Relaxed crystal structures

FeRu (Pmma), no spin, relaxed in r2SCAN:
{"group": "Pmma", "cell": {"a": 4.06, "b": 2.601, "c": 4.452}, "sites": [["Fe", "2e", 0.25, 0, 0.1588], ["Ru", "2f", 0.25, 0.5, 0.6788]]}

CoIr (Pmma), relaxed in r2SCAN:
{"group": "Pmma", "cell": {"a": 4.177, "b": 2.696, "c": 4.488}, "sites": [["Co", "2e", 0.25, 0, 0.1616], ["Ir", "2f", 0.25, 0.5, 0.6789]]}
